Relaxed surfaces of Zr3Co39Ga38 (P4/m)

Miller indices refer to the conventional cell with roughly a = 6.4 Å, c = 23.3 Å. A slab's termination, or an adsorbate's site, needn't be the most stable one. Unless it was free, the lattice is the bulk crystal's, which may come from another functional.

A (001) slab (39 Co, 38 Ga and 3 Zr atoms, net moment 7.5 μB), relaxed in r2SCAN with the first 55 atoms held:
80
Lattice="6.5075 0 0 0 6.5075 0 0 0 37.8142" pbc="T T F"
Co 0 0 11.774
Co 3.919 1.243 11.81
Co 1.243 2.588 11.81
Co 5.264 3.919 11.81
Co 2.588 5.264 11.81
Ga 1.941 0.671 13.192
Ga 5.836 1.941 13.192
Ga 3.254 3.254 13.179
Ga 0.671 4.567 13.192
Ga 4.567 5.836 13.192
Co 0 0 14.582
Co 3.904 1.295 14.58
Co 1.295 2.603 14.58
Co 5.213 3.904 14.58
Co 2.603 5.213 14.58
Ga 1.951 0.652 15.973
Ga 5.856 1.951 15.973
Ga 3.254 3.254 15.962
Ga 0.652 4.557 15.973
Ga 4.557 5.856 15.973
Co 0 0 17.361
Co 3.9 1.305 17.361
Co 1.305 2.608 17.361
Co 5.203 3.9 17.361
Co 2.608 5.203 17.361
Ga 1.951 0.652 18.748
Ga 5.856 1.951 18.748
Ga 0.652 4.557 18.748
Ga 4.557 5.856 18.748
Ga 3.254 3.254 18.759
Co 0 0 20.139
Co 3.904 1.295 20.141
Co 1.295 2.603 20.141
Co 5.213 3.904 20.141
Co 2.603 5.213 20.141
Ga 1.941 0.671 21.529
Ga 5.836 1.941 21.529
Ga 3.254 3.254 21.542
Ga 0.671 4.567 21.529
Ga 4.567 5.836 21.529
Co 0 0 22.947
Co 3.919 1.243 22.911
Co 1.243 2.588 22.911
Co 5.264 3.919 22.911
Co 2.588 5.264 22.911
Ga 1.937 0.653 24.385
Ga 5.854 1.937 24.385
Zr 3.254 3.254 24.391
Ga 0.653 4.57 24.385
Ga 4.57 5.854 24.385
Co 3.967 1.252 25.827
Co 1.252 2.54 25.827
Co 5.255 3.967 25.827
Co 2.54 5.255 25.827
Co 0 0 25.955
Ga 4.639 5.641 7.611
Ga 0.813 4.672 7.671
Co 0.958 2.472 8.833
Co 2.628 5.446 8.915
Co 6.503 0.118 8.956
Co 4.027 1.012 8.976
Co 5.459 3.918 9.003
Zr 3.228 3.236 10.115
Ga 1.94 0.718 10.341
Ga 5.772 1.939 10.417
Ga 0.734 4.589 10.43
Ga 4.598 5.759 10.447
Ga 3.234 3.246 27.219
Ga 4.454 5.853 27.248
Ga 1.927 0.708 27.318
Ga 5.887 1.931 27.275
Ga 0.739 4.494 27.255
Co 5.214 3.941 28.524
Co 3.996 1.325 28.664
Co 2.585 5.302 28.718
Co 1.292 2.657 28.77
Zr 6.339 6.172 29.237
Ga 3.317 3.386 29.907
Ga 2.218 0.748 30.117
Ga 5.801 2.267 30.085

A (001) slab (39 Co, 38 Ga and 3 Zr atoms, net moment 5.6 μB), relaxed in r2SCAN with the first 55 atoms held:
80
Lattice="6.5075 0 0 0 6.5075 0 0 0 37.7137" pbc="T T F"
Co 0 0 11.774
Co 3.919 1.243 11.81
Co 1.243 2.588 11.81
Co 5.264 3.919 11.81
Co 2.588 5.264 11.81
Ga 1.941 0.671 13.192
Ga 5.836 1.941 13.192
Ga 3.254 3.254 13.179
Ga 0.671 4.567 13.192
Ga 4.567 5.836 13.192
Co 0 0 14.582
Co 3.904 1.295 14.58
Co 1.295 2.603 14.58
Co 5.213 3.904 14.58
Co 2.603 5.213 14.58
Ga 1.951 0.652 15.973
Ga 5.856 1.951 15.973
Ga 3.254 3.254 15.962
Ga 0.652 4.557 15.973
Ga 4.557 5.856 15.973
Co 0 0 17.361
Co 3.9 1.305 17.361
Co 1.305 2.608 17.361
Co 5.203 3.9 17.361
Co 2.608 5.203 17.361
Ga 1.951 0.652 18.748
Ga 5.856 1.951 18.748
Ga 0.652 4.557 18.748
Ga 4.557 5.856 18.748
Ga 3.254 3.254 18.759
Co 0 0 20.139
Co 3.904 1.295 20.141
Co 1.295 2.603 20.141
Co 5.213 3.904 20.141
Co 2.603 5.213 20.141
Ga 1.941 0.671 21.529
Ga 5.836 1.941 21.529
Ga 3.254 3.254 21.542
Ga 0.671 4.567 21.529
Ga 4.567 5.836 21.529
Co 0 0 22.947
Co 3.919 1.243 22.911
Co 1.243 2.588 22.911
Co 5.264 3.919 22.911
Co 2.588 5.264 22.911
Ga 1.937 0.653 24.385
Ga 5.854 1.937 24.385
Zr 3.254 3.254 24.391
Ga 0.653 4.57 24.385
Ga 4.57 5.854 24.385
Co 3.967 1.252 25.827
Co 1.252 2.54 25.827
Co 5.255 3.967 25.827
Co 2.54 5.255 25.827
Co 0 0 25.955
Ga 1.941 0.755 7.653
Ga 5.752 1.941 7.653
Ga 0.755 4.566 7.653
Ga 4.566 5.752 7.653
Co 3.927 1.189 8.898
Co 1.189 2.58 8.898
Co 5.318 3.927 8.898
Co 2.58 5.318 8.898
Co 0 0 8.981
Zr 3.254 3.254 10.239
Ga 1.947 0.678 10.384
Ga 5.83 1.947 10.384
Ga 0.678 4.56 10.384
Ga 4.56 5.83 10.384
Ga 3.254 3.254 27.199
Ga 1.993 0.707 27.274
Ga 5.801 1.993 27.274
Ga 0.707 4.515 27.274
Ga 4.515 5.801 27.274
Co 3.933 1.242 28.619
Co 1.242 2.574 28.619
Co 5.266 3.933 28.619
Co 2.574 5.266 28.619
Zr 0 0 29.106
Ga 3.254 3.254 29.799
